Relaxed structures: F-43m LiZnP(110) on P4mm BaTiO3(100)

2 cells of LiZnP(110) on 3 of BaTiO3(100), with [1-10] along [001]; the film is strained by +4.8% and +0.4% in the plane and −1.1% along its normal. The learned potential PET-MAD placed the film on the substrate, for up to three pairs of terminations. DFT then relaxed up to 6 Å on each side of the interface, with the rest of the substrate held and the rest of the film rigid, and the same atoms of each slab alone.

The interface (15 Ba, 22 Li, 45 O, 22 P, 15 Ti and 22 Zn atoms), relaxed in r2SCAN+rVV10:
141
Lattice="0 4.0379 0 -11.9285 0 0 0 0 53.76" pbc="T T F"
Ba -11.919 0.02 6.807
Ba -7.943 0.02 6.807
Ba -3.966 0.02 6.807
O -9.947 1.968 6.762
O -5.971 1.968 6.762
O -1.995 1.968 6.762
O -7.961 1.98 8.673
O -3.985 1.98 8.673
O -0.009 1.98 8.673
Ti -9.925 2.074 8.655
Ti -5.949 2.074 8.655
Ti -1.972 2.074 8.655
O -9.943 3.969 8.665
O -5.966 3.969 8.665
O -1.99 3.969 8.665
Ba -11.925 0.014 10.713
Ba -7.949 0.014 10.713
Ba -3.973 0.014 10.713
O -9.943 1.972 10.702
O -5.966 1.972 10.702
O -1.99 1.972 10.702
O -7.952 1.974 12.673
O -3.976 1.974 12.673
O 0 1.974 12.673
Ti -9.94 2.087 12.673
Ti -5.964 2.087 12.673
Ti -1.988 2.087 12.673
O -9.94 3.953 12.673
O -5.964 3.953 12.673
O -1.988 3.953 12.673
Ba -7.952 0.013 14.661
Ba -3.976 0.013 14.661
Ba 0 0.013 14.661
O -9.94 1.974 14.661
O -5.964 1.974 14.661
O -1.988 1.974 14.661
O -7.952 1.974 16.649
O -3.976 1.974 16.649
O 0 1.974 16.649
Ti -9.94 2.087 16.649
Ti -5.964 2.087 16.649
Ti -1.988 2.087 16.649
O -9.94 3.953 16.649
O -5.964 3.953 16.649
O -1.988 3.953 16.649
Ba -7.952 0.013 18.637
Ba -3.976 0.013 18.637
Ba 0 0.013 18.637
O -9.94 1.974 18.637
O -5.964 1.974 18.637
O -1.988 1.974 18.637
O -7.98 1.972 20.626
O -4.011 1.969 20.615
O -0.027 1.96 20.631
Ti -9.914 2.095 20.645
Ti -5.919 2.103 20.565
O -9.959 3.941 20.638
O -1.985 3.937 20.636
O -5.974 3.951 20.611
Ti -1.915 2.083 20.65
Ba -7.961 0.023 22.596
O -1.981 1.947 22.643
O -10.002 1.96 22.619
O -5.964 1.992 22.576
Ba -3.912 4.036 22.572
Ba -11.921 0.003 22.715
O -7.932 1.992 24.401
Ti -5.925 2.094 24.412
O -4.107 1.888 24.538
Ti -9.737 2.132 24.626
O -10.005 3.929 24.649
Ti -1.934 2.067 24.704
O -5.917 3.922 24.701
O -2.111 3.883 24.667
O -0.097 1.88 24.872
Li -4.04 0.052 25.638
Li -11.3 0.369 26.106
P -9.137 1.839 27.1
P -2.824 1.854 27.178
Zn -7.964 3.867 27.349
Zn -1.817 3.869 27.653
Zn -4.616 1.854 28.825
P -6.037 3.866 28.844
Li -7.468 1.847 29.005
Zn -10.493 1.863 29.017
P -11.876 3.877 29.03
Li -1.332 1.854 29.202
P -3.078 1.851 30.942
Zn -7.487 3.868 30.935
Li -4.572 3.869 30.893
P -8.972 1.851 30.98
Li -10.426 3.873 31.003
Zn -1.594 3.873 30.987
Zn -10.492 1.852 32.942
Li -7.505 1.852 32.943
Zn -4.528 1.852 32.942
Li -1.54 1.852 32.943
P -6.017 3.87 32.943
P -0.052 3.87 32.943
P -8.999 1.851 34.933
P -3.035 1.851 34.933
Li -10.487 3.871 34.932
Zn -7.51 3.871 34.932
Li -4.522 3.871 34.932
Zn -1.546 3.871 34.932
Zn -10.492 1.852 36.921
Li -7.505 1.852 36.922
Zn -4.528 1.852 36.921
Li -1.54 1.852 36.922
P -6.017 3.87 36.922
P -0.052 3.87 36.922
P -8.999 1.851 38.912
P -3.035 1.851 38.912
Li -10.487 3.871 38.912
Zn -7.51 3.871 38.911
Li -4.522 3.871 38.912
Zn -1.546 3.871 38.911
Zn -10.492 1.852 40.901
Li -7.505 1.852 40.901
Zn -4.528 1.852 40.901
Li -1.54 1.852 40.901
P -6.017 3.87 40.902
P -0.052 3.87 40.902
P -9.01 1.853 42.862
P -3.046 1.853 42.862
Li -10.492 3.873 42.885
Zn -7.532 3.872 42.871
Li -4.527 3.873 42.885
Zn -1.567 3.872 42.871
Li -7.426 1.856 44.785
Li -1.461 1.856 44.785
Zn -10.451 1.854 44.896
Zn -4.487 1.854 44.896
P -5.976 3.874 44.915
P -0.012 3.874 44.915
Zn -7.859 3.876 46.42
Zn -1.895 3.876 46.42
P -8.981 1.855 46.828
P -3.017 1.855 46.828
Li -10.473 3.877 47.021
Li -4.509 3.877 47.021

The strained slab of F-43m LiZnP(110) alone (22 Li, 22 P and 22 Zn atoms), relaxed in r2SCAN+rVV10:
66
Lattice="0 4.0379 0 -11.9285 0 0 0 0 33.6" pbc="T T F"
Li -10.462 3.863 6.658
Li -4.498 3.863 6.658
P -8.949 1.843 6.868
P -2.985 1.843 6.868
Zn -7.833 3.862 7.305
Zn -1.869 3.862 7.305
Zn -10.419 1.843 8.799
Zn -4.455 1.843 8.799
P -11.913 3.861 8.8
P -5.949 3.861 8.8
Li -7.407 1.843 8.918
Li -1.442 1.843 8.918
Li -10.462 3.861 10.822
Li -4.498 3.861 10.822
P -8.969 1.842 10.852
P -3.005 1.842 10.852
Zn -7.496 3.861 10.851
Zn -1.531 3.861 10.851
Zn -10.458 1.841 12.82
Li -7.47 1.841 12.82
Zn -4.493 1.841 12.82
Li -1.506 1.841 12.82
P -5.982 3.859 12.821
P -0.018 3.859 12.821
P -8.964 1.84 14.81
P -3 1.84 14.81
Li -10.452 3.86 14.81
Zn -7.475 3.86 14.809
Li -4.488 3.86 14.81
Zn -1.511 3.86 14.809
Zn -10.458 1.841 16.799
Li -7.47 1.841 16.8
Zn -4.493 1.841 16.799
Li -1.506 1.841 16.8
P -5.982 3.859 16.8
P -0.018 3.859 16.8
P -8.964 1.84 18.79
P -3 1.84 18.79
Li -10.452 3.86 18.79
Zn -7.475 3.86 18.789
Li -4.488 3.86 18.79
Zn -1.511 3.86 18.789
Zn -10.458 1.841 20.779
Li -7.47 1.841 20.779
Zn -4.493 1.841 20.779
Li -1.506 1.841 20.779
P -5.982 3.859 20.78
P -0.018 3.859 20.78
P -8.975 1.842 22.74
P -3.011 1.842 22.74
Zn -7.497 3.861 22.748
Zn -1.533 3.861 22.748
Li -10.457 3.862 22.763
Li -4.493 3.862 22.763
Li -7.391 1.845 24.663
Li -1.427 1.845 24.663
Zn -10.416 1.843 24.774
Zn -4.452 1.843 24.774
P -11.905 3.863 24.793
P -5.941 3.863 24.793
Zn -7.824 3.865 26.297
Zn -1.86 3.865 26.297
P -8.946 1.844 26.706
P -2.982 1.844 26.706
Li -10.439 3.866 26.898
Li -4.474 3.866 26.898

The interface (15 Ba, 22 Li, 45 O, 22 P, 15 Ti and 22 Zn atoms), relaxed in r2SCAN+rVV10:
141
Lattice="0 4.0379 0 -11.9285 0 0 0 0 53.76" pbc="T T F"
O -11.832 1.929 6.511
O -7.856 1.929 6.511
O -3.88 1.929 6.511
O -9.893 3.887 6.533
O -5.917 3.887 6.533
O -1.941 3.887 6.533
Ti -10.016 2.096 6.643
Ti -6.04 2.096 6.643
Ti -2.064 2.096 6.643
Ba -7.971 0.009 8.444
Ba -3.995 0.009 8.444
Ba -0.019 0.009 8.444
O -9.918 1.966 8.523
O -5.942 1.966 8.523
O -1.965 1.966 8.523
O -11.88 1.962 10.511
O -7.904 1.962 10.511
O -3.928 1.962 10.511
Ti -10.009 2.101 10.528
Ti -6.033 2.101 10.528
Ti -2.057 2.101 10.528
O -9.921 3.935 10.513
O -5.945 3.935 10.513
O -1.969 3.935 10.513
Ba -7.952 0.013 12.496
Ba -3.976 0.013 12.496
Ba 0 0.013 12.496
O -9.94 1.974 12.496
O -5.964 1.974 12.496
O -1.988 1.974 12.496
O -7.952 1.974 14.485
O -3.976 1.974 14.485
O 0 1.974 14.485
Ti -9.94 2.087 14.485
Ti -5.964 2.087 14.485
Ti -1.988 2.087 14.485
O -9.94 3.953 14.485
O -5.964 3.953 14.485
O -1.988 3.953 14.485
Ba -7.952 0.013 16.473
Ba -3.976 0.013 16.473
Ba 0 0.013 16.473
O -9.94 1.974 16.473
O -5.964 1.974 16.473
O -1.988 1.974 16.473
O -7.952 1.974 18.461
O -3.976 1.974 18.461
O 0 1.974 18.461
Ti -9.94 2.087 18.461
Ti -5.964 2.087 18.461
Ti -1.988 2.087 18.461
O -9.94 3.953 18.461
O -5.964 3.953 18.461
O -1.988 3.953 18.461
Ba -11.917 0.011 20.409
Ba -7.944 0.013 20.446
Ba -3.976 0.011 20.422
O -9.917 1.974 20.444
O -1.992 1.967 20.401
O -5.982 1.978 20.47
O -11.916 1.976 22.397
O -3.994 1.985 22.426
Ti -1.943 2.068 22.426
O -1.956 3.971 22.383
O -7.952 1.975 22.52
Ti -9.937 2.087 22.463
Ti -5.941 2.086 22.497
O -9.939 3.959 22.466
O -5.97 3.958 22.493
Ba -3.887 0.005 24.266
O -1.935 1.977 24.285
Ba -7.942 0.012 24.39
Ba -0.065 0.006 24.353
O -10.032 1.973 24.385
O -5.916 1.982 24.506
Li -10.187 2.002 26.169
Li -5.426 2.002 26.429
P -9.486 4.018 27.405
P -3.755 4.016 27.383
Zn -2.575 1.997 27.651
Zn -8.355 2 27.901
P -0.66 1.998 29.156
Zn -11.149 4.017 29.188
P -6.541 1.998 29.322
Zn -5.115 4.017 29.323
Li -2.125 4.016 29.322
Li -7.979 4.018 29.487
Li -11.151 1.998 31.222
Zn -8.173 1.998 31.324
Li -5.09 1.998 31.318
Zn -2.141 1.998 31.256
P -9.648 4.017 31.287
P -3.629 4.017 31.309
P -6.63 1.998 33.272
P -0.666 1.998 33.272
Zn -11.106 4.018 33.271
Li -8.118 4.018 33.272
Zn -5.141 4.018 33.271
Li -2.154 4.018 33.272
Li -11.1 1.999 35.261
Zn -8.124 1.999 35.261
Li -5.136 1.999 35.261
Zn -2.159 1.999 35.261
P -9.612 4.017 35.262
P -3.648 4.017 35.262
P -6.63 1.998 37.251
P -0.666 1.998 37.251
Zn -11.106 4.018 37.25
Li -8.118 4.018 37.251
Zn -5.141 4.018 37.25
Li -2.154 4.018 37.251
Li -11.1 1.999 39.241
Zn -8.124 1.999 39.24
Li -5.136 1.999 39.241
Zn -2.159 1.999 39.24
P -9.612 4.017 39.241
P -3.648 4.017 39.241
P -6.63 1.998 41.231
P -0.666 1.998 41.231
Zn -11.106 4.018 41.23
Li -8.118 4.018 41.23
Zn -5.141 4.018 41.23
Li -2.154 4.018 41.23
Li -11.105 2.001 43.214
Zn -8.145 1.999 43.2
Li -5.141 2.001 43.214
Zn -2.181 1.999 43.2
P -9.623 4.019 43.191
P -3.659 4.019 43.191
Li -8.039 4.021 45.114
Li -2.075 4.021 45.114
P -6.589 2.002 45.244
P -0.625 2.002 45.244
Zn -11.064 4.02 45.225
Zn -5.1 4.02 45.225
Zn -8.473 2.004 46.749
Zn -2.508 2.004 46.749
P -9.594 4.021 47.157
P -3.63 4.021 47.157
Li -11.087 2.004 47.349
Li -5.123 2.004 47.349
